Relaxed structures from a DFT study of these cases:
- a 2-atom Rh cluster on Ir(111)
- a single Rh adatom on Ir(111)
- a 3-atom Rh cluster on Ir(111)
- a 4-atom Rh cluster on Ir(111)
- a 5-atom Rh cluster on Ir(111)
- a 6-atom Rh cluster on Ir(111)

They can include metastable forms and reference structures, such as a clean host or a free molecule. Learned potentials proposed many of the starting structures, and made any amorphous part.

A slab (Ir64Rh, net moment 0.9 μB), relaxed in r2SCAN+rVV10 with the first 32 atoms held:
65
Lattice="10.8442 0 0 5.4221 9.3913 0 0 0 25.1" pbc="T T F"
Ir 1.356 0.783 2
Ir 4.067 0.783 2
Ir 6.778 0.783 2
Ir 9.489 0.783 2
Ir 2.711 3.13 2
Ir 5.422 3.13 2
Ir 8.133 3.13 2
Ir 10.844 3.13 2
Ir 4.067 5.478 2
Ir 6.778 5.478 2
Ir 9.489 5.478 2
Ir 12.2 5.478 2
Ir 5.422 7.826 2
Ir 8.133 7.826 2
Ir 10.844 7.826 2
Ir 13.555 7.826 2
Ir 2.711 1.565 4.214
Ir 5.422 1.565 4.214
Ir 8.133 1.565 4.214
Ir 10.844 1.565 4.214
Ir 4.067 3.913 4.214
Ir 6.778 3.913 4.214
Ir 9.489 3.913 4.214
Ir 12.2 3.913 4.214
Ir 5.422 6.261 4.214
Ir 8.133 6.261 4.214
Ir 10.844 6.261 4.214
Ir 13.555 6.261 4.214
Ir 6.778 8.609 4.214
Ir 9.489 8.609 4.214
Ir 12.2 8.609 4.214
Ir 14.911 8.609 4.214
Ir 2.71 -0.001 6.394
Ir 8.132 0 6.394
Ir 4.06 2.35 6.386
Ir 6.783 2.351 6.386
Ir 9.495 2.355 6.402
Ir 12.192 2.353 6.4
Ir 5.421 4.695 6.393
Ir 8.143 4.698 6.402
Ir 10.843 4.695 6.403
Ir 13.544 4.697 6.402
Ir 4.066 7.043 6.385
Ir 6.774 7.044 6.386
Ir 9.49 7.035 6.4
Ir 12.195 7.033 6.402
Ir 5.421 9.388 6.386
Ir 10.843 9.384 6.386
Ir 1.358 0.775 8.564
Ir 4.073 0.786 8.565
Ir 6.776 0.786 8.564
Ir 9.487 0.777 8.564
Ir 10.846 3.045 8.617
Ir 2.728 3.12 8.568
Ir 5.424 3.127 8.564
Ir 8.119 3.122 8.568
Ir 4.071 5.48 8.563
Ir 6.772 5.48 8.564
Ir 9.415 5.523 8.616
Ir 12.27 5.519 8.617
Ir 5.422 7.826 8.564
Ir 8.128 7.832 8.564
Ir 10.844 7.846 8.568
Ir 13.559 7.829 8.564
Rh 10.84 4.694 10.468

A slab (Ir64Rh, net moment 0.9 μB), relaxed in r2SCAN+rVV10 with the first 32 atoms held:
65
Lattice="10.8442 0 0 5.4221 9.3913 0 0 0 25.1" pbc="T T F"
Ir 1.356 0.783 2
Ir 4.067 0.783 2
Ir 6.778 0.783 2
Ir 9.489 0.783 2
Ir 2.711 3.13 2
Ir 5.422 3.13 2
Ir 8.133 3.13 2
Ir 10.844 3.13 2
Ir 4.067 5.478 2
Ir 6.778 5.478 2
Ir 9.489 5.478 2
Ir 12.2 5.478 2
Ir 5.422 7.826 2
Ir 8.133 7.826 2
Ir 10.844 7.826 2
Ir 13.555 7.826 2
Ir 2.711 1.565 4.214
Ir 5.422 1.565 4.214
Ir 8.133 1.565 4.214
Ir 10.844 1.565 4.214
Ir 4.067 3.913 4.214
Ir 6.778 3.913 4.214
Ir 9.489 3.913 4.214
Ir 12.2 3.913 4.214
Ir 5.422 6.261 4.214
Ir 8.133 6.261 4.214
Ir 10.844 6.261 4.214
Ir 13.555 6.261 4.214
Ir 6.778 8.609 4.214
Ir 9.489 8.609 4.214
Ir 12.2 8.609 4.214
Ir 14.911 8.609 4.214
Ir 0.006 0.004 6.393
Ir 2.71 0.004 6.402
Ir 5.415 0.003 6.393
Ir 8.132 0 6.387
Ir 1.358 2.345 6.402
Ir 4.061 2.344 6.403
Ir 6.774 2.349 6.394
Ir 9.49 2.349 6.394
Ir 2.71 4.688 6.393
Ir 5.422 4.692 6.393
Ir 8.132 4.695 6.391
Ir 10.843 4.692 6.394
Ir 4.066 7.043 6.387
Ir 6.779 7.044 6.394
Ir 9.485 7.044 6.394
Ir 12.198 7.043 6.386
Ir 1.327 0.766 8.624
Ir 4.097 0.766 8.623
Ir 6.775 0.778 8.561
Ir 9.493 0.778 8.561
Ir 5.44 3.14 8.574
Ir 8.134 3.131 8.567
Ir 10.827 3.142 8.574
Ir 2.712 3.165 8.623
Ir 4.061 5.479 8.56
Ir 6.778 5.478 8.567
Ir 9.489 5.478 8.567
Ir 12.206 5.48 8.561
Ir 5.42 7.832 8.561
Ir 8.134 7.806 8.574
Ir 10.849 7.831 8.561
Ir 13.557 7.827 8.562
Rh 2.708 1.564 10.543

A slab (Ir64Rh), relaxed in RPBE with the first 32 atoms held:
65
Lattice="10.9924 0 0 5.4962 9.5197 0 0 0 25.4431" pbc="T T F"
Ir 1.375 0.794 2.027
Ir 4.122 0.794 2.027
Ir 6.871 0.794 2.027
Ir 9.619 0.794 2.027
Ir 2.748 3.173 2.027
Ir 5.496 3.173 2.027
Ir 8.244 3.173 2.027
Ir 10.992 3.173 2.027
Ir 4.122 5.553 2.027
Ir 6.871 5.553 2.027
Ir 9.619 5.553 2.027
Ir 12.367 5.553 2.027
Ir 5.496 7.933 2.027
Ir 8.244 7.933 2.027
Ir 10.992 7.933 2.027
Ir 13.74 7.933 2.027
Ir 2.748 1.586 4.272
Ir 5.496 1.586 4.272
Ir 8.244 1.586 4.272
Ir 10.992 1.586 4.272
Ir 4.122 3.966 4.272
Ir 6.871 3.966 4.272
Ir 9.619 3.966 4.272
Ir 12.367 3.966 4.272
Ir 5.496 6.347 4.272
Ir 8.244 6.347 4.272
Ir 10.992 6.347 4.272
Ir 13.74 6.347 4.272
Ir 6.871 8.727 4.272
Ir 9.619 8.727 4.272
Ir 12.367 8.727 4.272
Ir 15.115 8.727 4.272
Ir 0.001 -0.001 6.47
Ir 2.748 0 6.477
Ir 8.246 0 6.477
Ir 4.117 2.384 6.469
Ir 6.876 2.383 6.469
Ir 9.626 2.389 6.486
Ir 12.36 2.389 6.487
Ir 5.497 4.761 6.477
Ir 8.256 4.762 6.486
Ir 10.993 4.76 6.487
Ir 13.73 4.762 6.486
Ir 4.124 7.141 6.47
Ir 6.87 7.141 6.47
Ir 9.623 7.129 6.487
Ir 12.363 7.13 6.486
Ir 10.993 9.513 6.469
Ir 1.375 0.788 8.677
Ir 4.125 0.795 8.677
Ir 6.865 0.796 8.677
Ir 9.617 0.787 8.677
Ir 10.992 3.086 8.736
Ir 2.767 3.163 8.68
Ir 5.495 3.167 8.677
Ir 8.225 3.162 8.68
Ir 4.129 5.555 8.677
Ir 6.864 5.555 8.676
Ir 9.542 5.596 8.736
Ir 12.443 5.597 8.735
Ir 5.496 7.933 8.677
Ir 8.24 7.936 8.677
Ir 13.745 7.938 8.677
Ir 10.993 7.954 8.68
Rh 10.993 4.76 10.614

A slab (Ir64Rh), relaxed in PBEsol with the first 32 atoms held:
65
Lattice="10.834 0 0 5.417 9.3825 0 0 0 25.0764" pbc="T T F"
Ir 1.355 0.782 1.998
Ir 4.063 0.782 1.998
Ir 6.772 0.782 1.998
Ir 9.48 0.782 1.998
Ir 2.708 3.127 1.998
Ir 5.417 3.127 1.998
Ir 8.125 3.127 1.998
Ir 10.834 3.127 1.998
Ir 4.063 5.473 1.998
Ir 6.772 5.473 1.998
Ir 9.48 5.473 1.998
Ir 12.188 5.473 1.998
Ir 5.417 7.819 1.998
Ir 8.125 7.819 1.998
Ir 10.834 7.819 1.998
Ir 13.542 7.819 1.998
Ir 2.708 1.564 4.21
Ir 5.417 1.564 4.21
Ir 8.125 1.564 4.21
Ir 10.834 1.564 4.21
Ir 4.063 3.909 4.21
Ir 6.772 3.909 4.21
Ir 9.48 3.909 4.21
Ir 12.189 3.909 4.21
Ir 5.417 6.255 4.21
Ir 8.125 6.255 4.21
Ir 10.834 6.255 4.21
Ir 13.542 6.255 4.21
Ir 6.772 8.601 4.21
Ir 9.48 8.601 4.21
Ir 12.188 8.601 4.21
Ir 14.897 8.601 4.21
Ir 0.001 0 6.382
Ir 2.708 0 6.388
Ir 8.127 0 6.388
Ir 4.059 2.349 6.382
Ir 6.776 2.348 6.382
Ir 9.485 2.353 6.395
Ir 12.183 2.354 6.397
Ir 5.418 4.693 6.388
Ir 8.135 4.692 6.396
Ir 10.834 4.691 6.402
Ir 13.534 4.693 6.396
Ir 4.065 7.038 6.382
Ir 6.772 7.038 6.382
Ir 9.484 7.028 6.397
Ir 12.185 7.029 6.396
Ir 10.834 9.377 6.382
Ir 1.356 0.776 8.555
Ir 4.065 0.783 8.555
Ir 6.766 0.784 8.555
Ir 9.477 0.775 8.555
Ir 10.833 3.037 8.607
Ir 2.724 3.119 8.56
Ir 5.416 3.122 8.555
Ir 8.109 3.118 8.559
Ir 4.071 5.475 8.555
Ir 6.764 5.474 8.555
Ir 9.4 5.517 8.608
Ir 12.27 5.52 8.607
Ir 5.417 7.819 8.554
Ir 8.121 7.823 8.555
Ir 10.834 7.836 8.56
Ir 13.548 7.825 8.555
Rh 10.838 4.693 10.438

A slab (Ir64Rh2, net moment 2.4 μB), relaxed in r2SCAN+rVV10 with the first 32 atoms held:
66
Lattice="10.8442 0 0 5.4221 9.3913 0 0 0 25.1" pbc="T T F"
Ir 1.356 0.783 2
Ir 4.067 0.783 2
Ir 6.778 0.783 2
Ir 9.489 0.783 2
Ir 2.711 3.13 2
Ir 5.422 3.13 2
Ir 8.133 3.13 2
Ir 10.844 3.13 2
Ir 4.067 5.478 2
Ir 6.778 5.478 2
Ir 9.489 5.478 2
Ir 12.2 5.478 2
Ir 5.422 7.826 2
Ir 8.133 7.826 2
Ir 10.844 7.826 2
Ir 13.555 7.826 2
Ir 2.711 1.565 4.214
Ir 5.422 1.565 4.214
Ir 8.133 1.565 4.214
Ir 10.844 1.565 4.214
Ir 4.067 3.913 4.214
Ir 6.778 3.913 4.214
Ir 9.489 3.913 4.214
Ir 12.2 3.913 4.214
Ir 5.422 6.261 4.214
Ir 8.133 6.261 4.214
Ir 10.844 6.261 4.214
Ir 13.555 6.261 4.214
Ir 6.778 8.609 4.214
Ir 9.489 8.609 4.214
Ir 12.2 8.609 4.214
Ir 14.911 8.609 4.214
Ir 0.001 -0.001 6.398
Ir 2.704 0.002 6.394
Ir 5.42 0.001 6.389
Ir 6.776 2.349 6.387
Ir 1.361 2.352 6.404
Ir 4.058 2.353 6.397
Ir 9.499 2.351 6.399
Ir 2.714 4.693 6.4
Ir 5.414 4.701 6.396
Ir 8.132 4.697 6.389
Ir 10.853 4.698 6.404
Ir 4.066 7.036 6.404
Ir 6.773 7.048 6.393
Ir 9.486 7.045 6.394
Ir 12.202 7.035 6.403
Ir 13.557 9.381 6.398
Ir 1.348 0.77 8.578
Ir 4.064 0.787 8.562
Ir 6.777 0.786 8.561
Ir 9.479 0.787 8.566
Ir 2.739 3.096 8.621
Ir 5.423 3.129 8.558
Ir 8.132 3.13 8.561
Ir 10.817 3.134 8.608
Ir 4.108 5.469 8.62
Ir 6.772 5.476 8.562
Ir 9.461 5.486 8.567
Ir 12.142 5.512 8.612
Ir 5.428 7.837 8.579
Ir 8.128 7.828 8.568
Ir 10.822 7.846 8.567
Ir 13.538 7.849 8.606
Rh 12.362 3.928 10.604
Rh 13.627 6.119 10.604

A slab (Ir64Rh2, net moment 2.1 μB), relaxed in r2SCAN+rVV10 with the first 32 atoms held:
66
Lattice="10.8442 0 0 5.4221 9.3913 0 0 0 25.1" pbc="T T F"
Ir 1.356 0.783 2
Ir 4.067 0.783 2
Ir 6.778 0.783 2
Ir 9.489 0.783 2
Ir 2.711 3.13 2
Ir 5.422 3.13 2
Ir 8.133 3.13 2
Ir 10.844 3.13 2
Ir 4.067 5.478 2
Ir 6.778 5.478 2
Ir 9.489 5.478 2
Ir 12.2 5.478 2
Ir 5.422 7.826 2
Ir 8.133 7.826 2
Ir 10.844 7.826 2
Ir 13.555 7.826 2
Ir 2.711 1.565 4.214
Ir 5.422 1.565 4.214
Ir 8.133 1.565 4.214
Ir 10.844 1.565 4.214
Ir 4.067 3.913 4.214
Ir 6.778 3.913 4.214
Ir 9.489 3.913 4.214
Ir 12.2 3.913 4.214
Ir 5.422 6.261 4.214
Ir 8.133 6.261 4.214
Ir 10.844 6.261 4.214
Ir 13.555 6.261 4.214
Ir 6.778 8.609 4.214
Ir 9.489 8.609 4.214
Ir 12.2 8.609 4.214
Ir 14.911 8.609 4.214
Ir 1.355 2.345 6.39
Ir 4.066 2.347 6.387
Ir 6.778 2.347 6.387
Ir 9.489 2.345 6.39
Ir 5.422 4.706 6.388
Ir 8.143 4.706 6.398
Ir 10.844 4.702 6.409
Ir 13.545 4.706 6.398
Ir 6.788 7.05 6.411
Ir 9.495 7.045 6.402
Ir 12.193 7.045 6.402
Ir 14.9 7.05 6.411
Ir 5.422 9.39 6.387
Ir 8.135 9.388 6.392
Ir 10.844 9.384 6.398
Ir 13.553 9.388 6.393
Ir 1.354 0.777 8.564
Ir 4.065 0.809 8.564
Ir 6.778 0.808 8.564
Ir 9.488 0.777 8.564
Ir 2.716 3.125 8.562
Ir 5.423 3.135 8.563
Ir 8.129 3.125 8.562
Ir 10.844 3.109 8.563
Ir 9.477 5.4 8.607
Ir 12.212 5.4 8.607
Ir 4.078 5.471 8.573
Ir 6.766 5.471 8.574
Ir 5.422 7.827 8.571
Ir 8.106 7.849 8.609
Ir 13.58 7.848 8.609
Ir 10.843 7.896 8.61
Rh 9.577 6.893 10.57
Rh 12.105 6.893 10.571

A slab (Ir64Rh2, net moment 1.3 μB), relaxed in RPBE with the first 32 atoms held:
66
Lattice="10.9924 0 0 5.4962 9.5197 0 0 0 25.4431" pbc="T T F"
Ir 1.375 0.794 2.027
Ir 4.122 0.794 2.027
Ir 6.871 0.794 2.027
Ir 9.619 0.794 2.027
Ir 2.748 3.173 2.027
Ir 5.496 3.173 2.027
Ir 8.244 3.173 2.027
Ir 10.992 3.173 2.027
Ir 4.122 5.553 2.027
Ir 6.871 5.553 2.027
Ir 9.619 5.553 2.027
Ir 12.367 5.553 2.027
Ir 5.496 7.933 2.027
Ir 8.244 7.933 2.027
Ir 10.992 7.933 2.027
Ir 13.74 7.933 2.027
Ir 2.748 1.586 4.272
Ir 5.496 1.586 4.272
Ir 8.244 1.586 4.272
Ir 10.992 1.586 4.272
Ir 4.122 3.966 4.272
Ir 6.871 3.966 4.272
Ir 9.619 3.966 4.272
Ir 12.367 3.966 4.272
Ir 5.496 6.347 4.272
Ir 8.244 6.347 4.272
Ir 10.992 6.347 4.272
Ir 13.74 6.347 4.272
Ir 6.871 8.727 4.272
Ir 9.619 8.727 4.272
Ir 12.367 8.727 4.272
Ir 15.115 8.727 4.272
Ir 0.002 -0.001 6.481
Ir 2.741 0.002 6.477
Ir 5.494 0.001 6.472
Ir 1.38 2.385 6.489
Ir 4.112 2.385 6.481
Ir 6.869 2.381 6.469
Ir 9.631 2.384 6.484
Ir 2.753 4.757 6.489
Ir 5.487 4.766 6.481
Ir 8.243 4.762 6.472
Ir 11.005 4.763 6.49
Ir 4.121 7.132 6.489
Ir 6.865 7.145 6.477
Ir 9.616 7.142 6.476
Ir 12.37 7.127 6.491
Ir 13.744 9.506 6.484
Ir 1.368 0.781 8.691
Ir 4.12 0.799 8.674
Ir 6.87 0.797 8.672
Ir 9.608 0.8 8.677
Ir 2.777 3.137 8.739
Ir 5.498 3.172 8.668
Ir 8.24 3.171 8.672
Ir 10.961 3.177 8.725
Ir 4.169 5.548 8.74
Ir 6.864 5.552 8.673
Ir 9.587 5.563 8.677
Ir 12.302 5.59 8.743
Ir 5.505 7.945 8.691
Ir 8.239 7.937 8.68
Ir 10.969 7.956 8.677
Ir 13.722 7.958 8.725
Rh 12.525 3.969 10.747
Rh 13.814 6.204 10.747

A slab (Ir64Rh2, net moment 0.4 μB), relaxed in PBEsol with the first 32 atoms held:
66
Lattice="10.834 0 0 5.417 9.3825 0 0 0 25.0764" pbc="T T F"
Ir 1.355 0.782 1.998
Ir 4.063 0.782 1.998
Ir 6.772 0.782 1.998
Ir 9.48 0.782 1.998
Ir 2.708 3.127 1.998
Ir 5.417 3.127 1.998
Ir 8.125 3.127 1.998
Ir 10.834 3.127 1.998
Ir 4.063 5.473 1.998
Ir 6.772 5.473 1.998
Ir 9.48 5.473 1.998
Ir 12.188 5.473 1.998
Ir 5.417 7.819 1.998
Ir 8.125 7.819 1.998
Ir 10.834 7.819 1.998
Ir 13.542 7.819 1.998
Ir 2.708 1.564 4.21
Ir 5.417 1.564 4.21
Ir 8.125 1.564 4.21
Ir 10.834 1.564 4.21
Ir 4.063 3.909 4.21
Ir 6.772 3.909 4.21
Ir 9.48 3.909 4.21
Ir 12.189 3.909 4.21
Ir 5.417 6.255 4.21
Ir 8.125 6.255 4.21
Ir 10.834 6.255 4.21
Ir 13.542 6.255 4.21
Ir 6.772 8.601 4.21
Ir 9.48 8.601 4.21
Ir 12.188 8.601 4.21
Ir 14.897 8.601 4.21
Ir 0.002 -0.001 6.394
Ir 2.702 0.002 6.39
Ir 5.415 0 6.384
Ir 1.36 2.349 6.401
Ir 4.055 2.349 6.39
Ir 6.771 2.346 6.38
Ir 9.492 2.349 6.395
Ir 2.713 4.689 6.4
Ir 5.41 4.696 6.391
Ir 8.124 4.693 6.384
Ir 10.844 4.692 6.398
Ir 4.062 7.03 6.401
Ir 6.766 7.042 6.39
Ir 9.476 7.039 6.388
Ir 12.192 7.028 6.399
Ir 13.546 9.371 6.395
Ir 5.42 3.126 8.547
Ir 8.121 3.126 8.55
Ir 1.349 0.772 8.571
Ir 4.061 0.787 8.552
Ir 6.77 0.786 8.55
Ir 9.47 0.788 8.556
Ir 2.738 3.093 8.613
Ir 10.804 3.131 8.604
Ir 4.108 5.465 8.613
Ir 6.766 5.472 8.552
Ir 9.45 5.481 8.557
Ir 12.127 5.508 8.605
Ir 5.423 7.828 8.571
Ir 8.12 7.822 8.559
Ir 10.812 7.84 8.557
Ir 13.525 7.843 8.605
Rh 12.344 3.93 10.574
Rh 13.602 6.109 10.574

A slab (Ir64Rh3, net moment 4.3 μB), relaxed in r2SCAN+rVV10 with the first 32 atoms held:
67
Lattice="10.8442 0 0 5.4221 9.3913 0 0 0 25.1" pbc="T T F"
Ir 1.356 0.783 2
Ir 4.067 0.783 2
Ir 6.778 0.783 2
Ir 9.489 0.783 2
Ir 2.711 3.13 2
Ir 5.422 3.13 2
Ir 8.133 3.13 2
Ir 10.844 3.13 2
Ir 4.067 5.478 2
Ir 6.778 5.478 2
Ir 9.489 5.478 2
Ir 12.2 5.478 2
Ir 5.422 7.826 2
Ir 8.133 7.826 2
Ir 10.844 7.826 2
Ir 13.555 7.826 2
Ir 2.711 1.565 4.214
Ir 5.422 1.565 4.214
Ir 8.133 1.565 4.214
Ir 10.844 1.565 4.214
Ir 4.067 3.913 4.214
Ir 6.778 3.913 4.214
Ir 9.489 3.913 4.214
Ir 12.2 3.913 4.214
Ir 5.422 6.261 4.214
Ir 8.133 6.261 4.214
Ir 10.844 6.261 4.214
Ir 13.555 6.261 4.214
Ir 6.778 8.609 4.214
Ir 9.489 8.609 4.214
Ir 12.2 8.609 4.214
Ir 14.911 8.609 4.214
Ir 2.711 0 6.394
Ir 1.365 2.354 6.407
Ir 4.057 2.354 6.406
Ir 6.771 2.352 6.394
Ir 9.495 2.352 6.394
Ir 2.711 4.695 6.41
Ir 5.412 4.7 6.406
Ir 8.133 4.698 6.39
Ir 10.854 4.7 6.406
Ir 4.065 7.032 6.406
Ir 6.778 7.043 6.394
Ir 9.488 7.043 6.394
Ir 12.2 7.032 6.406
Ir 5.424 9.39 6.39
Ir 10.842 9.39 6.39
Ir 13.555 9.384 6.394
Ir 1.348 0.765 8.572
Ir 4.072 0.764 8.571
Ir 6.783 0.785 8.561
Ir 9.484 0.785 8.561
Ir 2.712 3.065 8.624
Ir 5.44 3.119 8.596
Ir 8.133 3.125 8.56
Ir 10.827 3.121 8.598
Ir 4.121 5.51 8.621
Ir 6.795 5.48 8.572
Ir 9.47 5.481 8.571
Ir 12.143 5.512 8.623
Ir 5.433 7.84 8.572
Ir 8.132 7.825 8.57
Ir 10.831 7.84 8.571
Ir 13.554 7.847 8.596
Rh 4.011 3.948 10.656
Rh 12.261 3.949 10.657
Rh 13.557 6.196 10.656

A slab (Ir64Rh3, net moment 1.4 μB), relaxed in r2SCAN+rVV10 with the first 32 atoms held:
67
Lattice="10.8442 0 0 5.4221 9.3913 0 0 0 25.1" pbc="T T F"
Ir 1.356 0.783 2
Ir 4.067 0.783 2
Ir 6.778 0.783 2
Ir 9.489 0.783 2
Ir 2.711 3.13 2
Ir 5.422 3.13 2
Ir 8.133 3.13 2
Ir 10.844 3.13 2
Ir 4.067 5.478 2
Ir 6.778 5.478 2
Ir 9.489 5.478 2
Ir 12.2 5.478 2
Ir 5.422 7.826 2
Ir 8.133 7.826 2
Ir 10.844 7.826 2
Ir 13.555 7.826 2
Ir 2.711 1.565 4.214
Ir 5.422 1.565 4.214
Ir 8.133 1.565 4.214
Ir 10.844 1.565 4.214
Ir 4.067 3.913 4.214
Ir 6.778 3.913 4.214
Ir 9.489 3.913 4.214
Ir 12.2 3.913 4.214
Ir 5.422 6.261 4.214
Ir 8.133 6.261 4.214
Ir 10.844 6.261 4.214
Ir 13.555 6.261 4.214
Ir 6.778 8.609 4.214
Ir 9.489 8.609 4.214
Ir 12.2 8.609 4.214
Ir 14.911 8.609 4.214
Ir 5.428 0.005 6.392
Ir 8.124 0.005 6.392
Ir 1.354 2.333 6.387
Ir 4.073 2.344 6.395
Ir 6.777 2.349 6.397
Ir 9.482 2.343 6.395
Ir 2.715 4.699 6.384
Ir 5.43 4.692 6.416
Ir 8.124 4.69 6.416
Ir 10.838 4.699 6.383
Ir 4.069 7.038 6.392
Ir 6.777 7.026 6.417
Ir 9.486 7.037 6.391
Ir 12.199 7.045 6.391
Ir 5.421 9.375 6.405
Ir 8.132 9.375 6.405
Ir 1.356 0.786 8.581
Ir 4.07 0.796 8.562
Ir 6.777 0.793 8.591
Ir 9.486 0.798 8.562
Ir 2.705 3.133 8.557
Ir 5.342 3.146 8.603
Ir 8.213 3.142 8.603
Ir 10.853 3.135 8.557
Ir 4.024 5.491 8.566
Ir 9.531 5.489 8.566
Ir 12.201 5.484 8.565
Ir 10.856 7.836 8.563
Ir 13.543 7.836 8.563
Ir 5.335 7.871 8.6
Ir 8.219 7.869 8.6
Ir 6.778 5.457 8.665
Rh 6.778 7.294 10.521
Rh 6.78 3.576 10.56
Rh 6.789 5.458 11.915

A slab (Ir64Rh3, net moment 3.1 μB), relaxed in RPBE with the first 32 atoms held:
67
Lattice="10.9924 0 0 5.4962 9.5197 0 0 0 25.4431" pbc="T T F"
Ir 1.375 0.794 2.027
Ir 4.122 0.794 2.027
Ir 6.871 0.794 2.027
Ir 9.619 0.794 2.027
Ir 2.748 3.173 2.027
Ir 5.496 3.173 2.027
Ir 8.244 3.173 2.027
Ir 10.992 3.173 2.027
Ir 4.122 5.553 2.027
Ir 6.871 5.553 2.027
Ir 9.619 5.553 2.027
Ir 12.367 5.553 2.027
Ir 5.496 7.933 2.027
Ir 8.244 7.933 2.027
Ir 10.992 7.933 2.027
Ir 13.74 7.933 2.027
Ir 2.748 1.586 4.272
Ir 5.496 1.586 4.272
Ir 8.244 1.586 4.272
Ir 10.992 1.586 4.272
Ir 4.122 3.966 4.272
Ir 6.871 3.966 4.272
Ir 9.619 3.966 4.272
Ir 12.367 3.966 4.272
Ir 5.496 6.347 4.272
Ir 8.244 6.347 4.272
Ir 10.992 6.347 4.272
Ir 13.74 6.347 4.272
Ir 6.871 8.727 4.272
Ir 9.619 8.727 4.272
Ir 12.367 8.727 4.272
Ir 15.115 8.727 4.272
Ir 2.748 0 6.477
Ir 1.384 2.388 6.492
Ir 4.112 2.389 6.493
Ir 6.862 2.385 6.478
Ir 9.627 2.385 6.478
Ir 2.748 4.76 6.499
Ir 5.484 4.764 6.493
Ir 8.245 4.762 6.472
Ir 11.005 4.764 6.492
Ir 4.12 7.126 6.493
Ir 6.87 7.14 6.477
Ir 9.619 7.14 6.477
Ir 12.369 7.127 6.493
Ir 5.499 9.518 6.472
Ir 10.991 9.519 6.472
Ir 13.741 9.51 6.478
Ir 1.367 0.774 8.682
Ir 4.13 0.774 8.682
Ir 6.875 0.796 8.672
Ir 9.614 0.797 8.672
Ir 2.747 3.102 8.744
Ir 5.518 3.162 8.716
Ir 8.245 3.168 8.672
Ir 10.971 3.161 8.715
Ir 4.185 5.589 8.747
Ir 6.891 5.557 8.682
Ir 9.598 5.557 8.682
Ir 12.304 5.588 8.745
Ir 5.51 7.949 8.682
Ir 8.245 7.933 8.682
Ir 10.98 7.949 8.682
Ir 13.741 7.957 8.717
Rh 4.064 3.996 10.799
Rh 12.418 3.996 10.797
Rh 13.738 6.281 10.799

A slab (Ir64Rh3, net moment 2.4 μB), relaxed in PBEsol with the first 32 atoms held:
67
Lattice="10.834 0 0 5.417 9.3825 0 0 0 25.0764" pbc="T T F"
Ir 1.355 0.782 1.998
Ir 4.063 0.782 1.998
Ir 6.772 0.782 1.998
Ir 9.48 0.782 1.998
Ir 2.708 3.127 1.998
Ir 5.417 3.127 1.998
Ir 8.125 3.127 1.998
Ir 10.834 3.127 1.998
Ir 4.063 5.473 1.998
Ir 6.772 5.473 1.998
Ir 9.48 5.473 1.998
Ir 12.188 5.473 1.998
Ir 5.417 7.819 1.998
Ir 8.125 7.819 1.998
Ir 10.834 7.819 1.998
Ir 13.542 7.819 1.998
Ir 2.708 1.564 4.21
Ir 5.417 1.564 4.21
Ir 8.125 1.564 4.21
Ir 10.834 1.564 4.21
Ir 4.063 3.909 4.21
Ir 6.772 3.909 4.21
Ir 9.48 3.909 4.21
Ir 12.189 3.909 4.21
Ir 5.417 6.255 4.21
Ir 8.125 6.255 4.21
Ir 10.834 6.255 4.21
Ir 13.542 6.255 4.21
Ir 6.772 8.601 4.21
Ir 9.48 8.601 4.21
Ir 12.188 8.601 4.21
Ir 14.897 8.601 4.21
Ir 2.709 0 6.391
Ir 6.765 2.349 6.39
Ir 9.486 2.349 6.389
Ir 1.361 2.352 6.402
Ir 4.056 2.352 6.402
Ir 2.709 4.691 6.409
Ir 5.408 4.694 6.402
Ir 8.126 4.694 6.385
Ir 10.843 4.694 6.402
Ir 4.061 7.028 6.402
Ir 6.771 7.037 6.391
Ir 9.48 7.037 6.391
Ir 12.191 7.028 6.402
Ir 5.419 9.381 6.385
Ir 10.832 9.381 6.385
Ir 13.542 9.375 6.39
Ir 1.348 0.765 8.563
Ir 4.069 0.765 8.563
Ir 6.776 0.784 8.551
Ir 9.475 0.784 8.551
Ir 2.708 3.061 8.61
Ir 5.438 3.115 8.599
Ir 8.126 3.122 8.551
Ir 10.813 3.115 8.598
Ir 4.12 5.506 8.611
Ir 6.789 5.476 8.562
Ir 9.462 5.476 8.563
Ir 12.13 5.506 8.61
Ir 5.428 7.833 8.562
Ir 8.126 7.819 8.561
Ir 10.823 7.833 8.563
Ir 13.543 7.843 8.599
Rh 4 3.945 10.62
Rh 12.25 3.945 10.62
Rh 13.542 6.183 10.62
